SnTiF6 (R-3)

SnTiF6 was modelled from PbIrF6 (R-3; itself a constructed crystal) by replacing Pb by Sn, then replacing Ir by Ti.

Method
Our DFT code relaxed the cell in PBEsol, with our DFT code's soft PAW datasets, plane waves to 420 eV, Gaussian smearing of 0.1 eV. A copy was also relaxed with the hybrid HSE06 (our DFT code) and the machine-learned potential SevenNet-0.

Computing times, on virtual CPUs of a shared AMD EPYC server
Method | k-points | One run
PBEsol (our DFT code) | 9×9×9 | 58 s on 1 CPU
r2SCAN (our DFT code) | 9×9×9 | 41 s on 1 CPU
r2SCAN-L (VASP) | 9×9×9 | not given
HSE06 (our DFT code) | 9×9×9 | 42 s on 12 CPUs
SevenNet-0 | n/a | under 1 s on 1 CPU
One run is the wall time to compute the 8-atom cell from scratch, at fixed geometry with those k-points, plus any analysis of its bands, orbitals and charges, which differs between methods.

A machine-learned potential finds that this structure, once disturbed, distorts and gains at least 6 meV per atom. Relaxed with PBEsol (GPAW) in place of PBEsol (our DFT code), this cell has proportions that differ by 7%, so its geometry is uncertain.

Properties
Property | PBEsol | HSE06 | SevenNet-0
Band gap (eV) | 2.62 | 4.18 | n/a
Formation energy (eV/atom) | −2.985 | −3.106 | −2.960
Volume per atom (Å³) | 18.47 | 18.98 | 17.24
Bulk modulus (GPa) | 4 | 10 | 8
Shear modulus (GPa) | 6 | 11 | 8

In PBEsol the valence edge is mainly Sn s and F p; the conduction edge is mainly Ti d. In GPAW, PBEsol gives a band gap of 2.40 eV and a volume per atom of 16.61 Å³. r2SCAN in our DFT code disagrees on the volume per atom, giving 15.76 Å³.

Stability
At 0 K, PBEsol finds no imaginary vibration at the zone centre, though SevenNet-0 finds it unstable, with imaginary vibration in a supercell of 64 atoms (down to 83i cm⁻¹).

Structure
The crystal is trigonal (R-3). Its primitive cell in POSCAR format:
SnTiF6
1.0
2.9496 1.7029 4.9037
-2.9496 1.7029 4.9037
0 -3.4059 4.9037
F Ti Sn
6 1 1
Direct
0.7792 0.2819 0.6594
0.2208 0.7181 0.3406
0.2819 0.6594 0.7792
0.7181 0.3406 0.2208
0.6594 0.7792 0.2819
0.3406 0.2208 0.7181
0.5 0.5 0.5
0 0 0